Relaxed point defects in Y2Ge2O7 (Fd-3m)

Each is one defect in a periodic cell, named by the atoms that it adds and removes. Nearby atoms may have rearranged, and its site needn't be the most stable one. Unless it was free, the lattice is the bulk crystal's, which may come from another functional.

One interstitial O atom (Ge16O57Y16, charge -2), loosely relaxed in r2SCAN:
89
Lattice="0 9.9153 0 -9.9153 0 0 0 0 9.9153" pbc="T T T"
Y -9.881 0.033 0.001
Y -7.433 2.481 0.003
Ge -0.005 4.974 0.003
Ge -7.436 7.437 -0.001
Ge -4.941 9.909 0.003
Y -4.929 4.983 0.168
O -1.26 3.734 0.748
O -6.18 8.654 0.749
O -3.497 6.417 1.02
O -5.713 1.193 1.249
O -1.689 1.245 1.227
O -8.722 4.2 1.248
O -0.725 6.248 1.186
O -8.668 8.226 1.228
O -3.667 9.189 1.187
O -8.668 1.247 1.263
O -3.73 3.14 1.25
O -6.773 6.185 1.251
O -1.2 8.715 1.701
O -6.411 3.503 1.757
O -4.777 5.141 2.293
Ge -4.988 2.471 2.509
Y -0.023 2.515 2.463
Ge -7.445 4.926 2.508
Y -2.652 4.982 2.451
Y -4.93 7.266 2.453
Ge -0.007 7.431 2.46
Y -7.401 9.893 2.462
Ge -2.482 9.908 2.461
O -3.728 1.193 3.233
O -8.721 6.187 3.234
O -1.246 0.764 3.716
O -6.221 1.659 3.741
O -8.255 3.694 3.741
O -1.29 3.741 3.694
O -1.261 6.688 3.7
O -6.174 8.625 3.696
O -9.15 8.668 3.715
O -3.227 8.654 3.701
O -4.236 3.506 3.93
O -6.411 5.679 3.931
O -8.686 1.228 4.203
O -3.73 6.186 4.295
Ge 0 -0.001 4.946
Y -0.023 4.972 4.919
Y -4.94 9.894 4.922
Ge -7.452 2.463 4.973
Y -2.484 2.48 4.954
Ge -4.987 4.928 4.966
Y -7.436 7.43 4.957
Ge -2.478 7.437 4.957
O -1.234 8.681 5.701
O -6.22 3.694 5.774
O -6.681 1.228 6.207
O -3.743 1.248 6.19
O -0.759 1.239 6.197
O -8.686 3.233 6.207
O -3.727 4.202 6.243
O -8.669 6.169 6.189
O -5.713 6.187 6.243
O -1.689 6.208 6.19
O -3.706 8.226 6.19
O -8.676 9.156 6.198
O -1.247 3.72 6.67
O -6.194 8.668 6.67
Ge -7.424 -0.001 7.436
Y -2.481 0.033 7.403
Ge 0.001 2.491 7.436
Ge -2.482 4.975 7.443
Y -9.881 7.434 7.403
Ge -4.939 7.432 7.443
Y -4.943 2.516 7.46
Y -7.399 4.971 7.459
O -8.676 1.238 8.194
O -3.666 6.249 8.163
O -1.199 5.732 8.636
O -4.182 8.715 8.637
O -1.128 8.786 8.564
O -6.195 0.766 8.682
O -1.234 1.734 8.669
O -9.149 3.719 8.682
O -6.173 3.742 8.726
O -3.226 3.734 8.696
O -6.179 6.688 8.698
O -8.18 8.68 8.67
O -3.707 1.246 9.126
O -8.667 6.207 9.125
Y -2.37 7.544 9.806
Ge -2.478 2.479 9.914

One interstitial O atom (Ge16O57Y16, charge -1, atomic moments summing to 0.9 μB), loosely relaxed in r2SCAN:
89
Lattice="0 9.9153 0 -9.9153 0 0 0 0 9.9153" pbc="T T T"
Y -7.428 2.486 0.016
Ge -2.483 2.469 0.004
Ge -0.005 4.963 0
Ge -7.446 7.432 0.004
Ge -4.951 9.909 0
Y -4.934 4.981 0.052
O -1.256 3.726 0.756
O -6.188 8.658 0.756
O -3.544 6.37 1.067
O -5.724 1.204 1.247
O -1.695 1.234 1.232
O -3.724 3.148 1.246
O -8.711 4.19 1.247
O -6.767 6.19 1.246
O -0.737 6.22 1.214
O -8.681 8.219 1.232
O -3.695 9.177 1.214
O -8.668 1.247 1.258
O -1.221 8.693 1.704
O -6.325 3.59 1.756
O -4.671 5.244 2.192
Ge -4.974 2.45 2.496
Y -0.016 2.489 2.477
Ge -7.465 4.94 2.496
Y -2.532 4.98 2.455
Y -4.934 7.383 2.455
Ge -0.007 7.435 2.47
Y -7.425 9.899 2.477
Ge -2.479 9.908 2.47
O -3.726 1.203 3.244
O -8.711 6.189 3.245
O -1.245 0.76 3.718
O -6.215 1.673 3.736
O -8.242 3.7 3.736
O -1.268 3.729 3.707
O -1.257 6.68 3.709
O -6.185 8.647 3.707
O -9.154 8.669 3.717
O -3.234 8.657 3.709
O -4.233 3.59 3.846
O -6.325 5.681 3.846
O -8.684 1.23 4.203
O -3.724 6.19 4.289
Y -2.496 2.485 4.95
Y -0.016 4.958 4.946
Y -7.429 7.419 4.95
Y -4.956 9.898 4.946
Ge -7.446 2.469 4.967
Ge -4.975 4.94 4.986
Ge -2.483 7.431 4.968
Ge -0.002 9.913 4.952
O -1.238 8.676 5.708
O -6.214 3.7 5.762
O -6.683 1.23 6.206
O -3.739 1.247 6.188
O -0.763 1.238 6.197
O -8.685 3.232 6.206
O -3.726 4.19 6.232
O -8.667 6.175 6.189
O -5.724 6.188 6.232
O -1.695 6.203 6.202
O -3.711 8.219 6.202
O -8.676 9.151 6.197
O -1.246 3.716 6.675
O -6.198 8.669 6.675
Y -2.479 0.028 7.407
Ge -0.002 2.482 7.438
Ge -2.48 4.964 7.442
Y -9.886 7.436 7.407
Ge -4.95 7.435 7.443
Ge -7.433 9.912 7.438
Y -4.957 2.49 7.453
Y -7.424 4.957 7.454
O -8.676 1.238 8.199
O -3.693 6.221 8.174
O -1.162 8.753 8.597
O -6.198 0.761 8.681
O -1.239 1.727 8.674
O -9.154 3.716 8.681
O -6.184 3.73 8.706
O -3.234 3.726 8.693
O -1.22 5.729 8.656
O -6.188 6.68 8.693
O -8.188 8.676 8.674
O -4.185 8.694 8.657
O -3.712 1.234 9.132
O -8.68 6.203 9.131
Y -2.395 7.519 9.831
Y -9.886 0.028 9.914

Y in place of one O atom (Ge16O55Y17, charge -3), loosely relaxed in r2SCAN:
88
Lattice="0 9.9153 0 -9.9153 0 0 0 0 9.9153" pbc="T T T"
Y -7.373 2.542 0.037
Y -2.362 7.554 0.046
O -1.264 4.116 0.855
O -5.798 8.652 0.856
O -5.486 1.394 1.01
O -8.521 4.429 1.01
O -0.491 6.528 0.96
O -3.387 9.425 0.959
O -3.572 6.344 1.227
O -4.132 3.701 1.37
O -6.215 5.783 1.37
O -1.15 1.165 1.462
O -8.75 8.764 1.462
O -1.314 8.602 1.92
Y -6.86 0.056 2.138
Y -9.86 3.056 2.138
O -6.636 3.279 2.087
Ge -2.536 0.023 2.487
Ge -4.969 2.514 2.486
Ge -7.401 4.946 2.486
Y -2.703 4.867 2.527
Y -5.049 7.213 2.528
Ge -9.893 7.38 2.487
Y -9.647 0.268 2.687
O -3.404 1.54 2.958
O -8.376 6.51 2.958
O -5.79 1.265 3.581
O -8.65 4.124 3.581
O -1.254 6.538 3.644
O -3.378 8.661 3.643
O -1.333 3.648 3.67
O -6.268 8.583 3.67
O -4.302 3.636 3.869
O -6.279 5.614 3.869
O -1.468 0.524 4.015
O -9.392 8.447 4.015
O -3.76 6.155 4.19
O -8.822 1.093 4.422
Y -2.509 2.398 4.908
Ge -7.43 2.485 4.931
Y -7.517 7.407 4.908
Ge -2.519 7.397 4.906
Y -0.144 4.839 5.057
Ge -4.996 4.92 5.052
Y -5.076 9.772 5.058
Ge -0.094 9.821 5.272
O -1.336 8.58 5.845
O -6.121 3.795 5.982
O -3.772 1.192 6.1
O -8.724 6.144 6.101
O -1.761 6.159 6.135
O -3.757 8.154 6.135
O -3.663 4.199 6.158
O -5.717 6.253 6.158
O -6.625 1.167 6.265
O -0.836 1.219 6.302
O -8.748 3.291 6.265
O -8.696 9.079 6.302
O -1.29 3.684 6.7
O -6.232 8.626 6.7
Y -4.977 2.494 7.391
Y -7.421 4.938 7.391
Ge -2.509 4.952 7.41
Ge -4.963 7.407 7.411
Y -0.012 7.374 7.424
Y -2.542 9.904 7.424
Ge -0.03 2.498 7.47
Ge -7.417 9.885 7.47
O -8.621 1.294 8.14
O -3.669 6.246 8.118
O -3.291 3.746 8.606
O -1.3 5.751 8.616
O -6.169 6.624 8.606
O -4.164 8.615 8.616
O -1.172 8.744 8.635
O -1.229 1.672 8.663
O -6.175 3.74 8.728
O -8.243 8.686 8.663
O -6.311 0.664 8.793
O -3.826 1.171 8.782
O -9.251 3.605 8.793
O -8.745 6.089 8.782
Y -9.765 0.15 9.674
Ge -4.839 0.007 9.788
Ge -9.909 5.076 9.788
Y -4.813 5.102 9.755
Ge -2.614 2.413 9.909
Ge -7.502 7.301 9.909

Y in place of one O atom (Ge16O55Y17, charge -2, atomic moments summing to 0.9 μB), loosely relaxed in r2SCAN:
88
Lattice="0 9.9153 0 -9.9153 0 0 0 0 9.9153" pbc="T T T"
Ge -2.558 2.415 0.032
Ge -7.5 7.357 0.032
Y -2.374 7.542 0.04
O -1.173 3.958 0.834
O -5.955 8.743 0.835
O -5.525 1.393 1.046
O -8.523 4.39 1.046
O -0.57 6.426 1.017
O -3.486 9.348 1.015
O -3.585 6.331 1.219
O -4.042 3.69 1.351
O -6.226 5.873 1.351
O -1.188 1.139 1.559
O -8.776 8.727 1.559
O -6.555 3.36 1.916
O -1.352 8.563 1.935
Y -6.967 0.232 2.215
Y -9.683 2.948 2.216
Ge -2.585 0.012 2.492
Ge -4.961 2.591 2.474
Y -2.583 4.903 2.474
Ge -7.325 4.954 2.474
Ge -9.904 7.33 2.492
Y -5.014 7.331 2.475
Y -9.742 0.174 2.888
O -3.731 1.32 3.099
O -8.595 6.184 3.099
O -1.22 3.63 3.652
O -1.298 6.525 3.662
O -3.391 8.617 3.661
O -6.285 8.696 3.652
O -6.033 1.702 3.793
O -4.205 3.695 3.814
O -8.214 3.883 3.793
O -6.221 5.71 3.814
O -8.48 1.435 3.895
O -1.645 0.554 4.037
O -9.361 8.27 4.036
O -3.759 6.156 4.182
Y -2.489 2.441 4.922
Ge -7.417 2.498 4.919
Y -7.474 7.426 4.922
Ge -2.543 7.372 4.919
Ge -4.973 4.943 4.994
Y -0.052 4.912 4.962
Y -5.003 9.864 4.962
Ge -0.143 9.773 5.372
O -6.218 3.697 5.726
O -1.373 8.543 5.898
O -3.759 1.221 6.116
O -1.754 6.127 6.13
O -8.695 6.157 6.117
O -3.789 8.162 6.129
O -6.735 1.191 6.154
O -8.724 3.18 6.154
O -3.741 4.185 6.19
O -5.731 6.175 6.19
O -0.882 1.233 6.341
O -8.683 9.034 6.341
O -1.246 3.713 6.649
O -6.203 8.669 6.649
Y -4.943 2.486 7.397
Ge -2.505 4.942 7.407
Y -7.43 4.973 7.397
Ge -4.974 7.411 7.407
Y -2.571 9.89 7.45
Ge -0.028 2.49 7.457
Y -0.025 7.345 7.45
Ge -7.425 9.888 7.457
O -8.636 1.28 8.142
O -3.672 6.244 8.119
O -3.27 3.729 8.605
O -1.307 5.722 8.636
O -6.187 6.646 8.604
O -4.193 8.608 8.636
O -6.261 0.745 8.685
O -1.187 1.707 8.713
O -9.17 3.655 8.685
O -6.155 3.761 8.652
O -8.209 8.728 8.713
O -1.173 8.743 8.655
O -3.83 1.162 8.807
O -8.754 6.086 8.808
Ge -4.883 0.011 9.793
Y -9.782 0.134 9.756
Y -7.382 2.533 9.84
Ge -9.905 5.032 9.793
Y -4.818 5.098 9.759
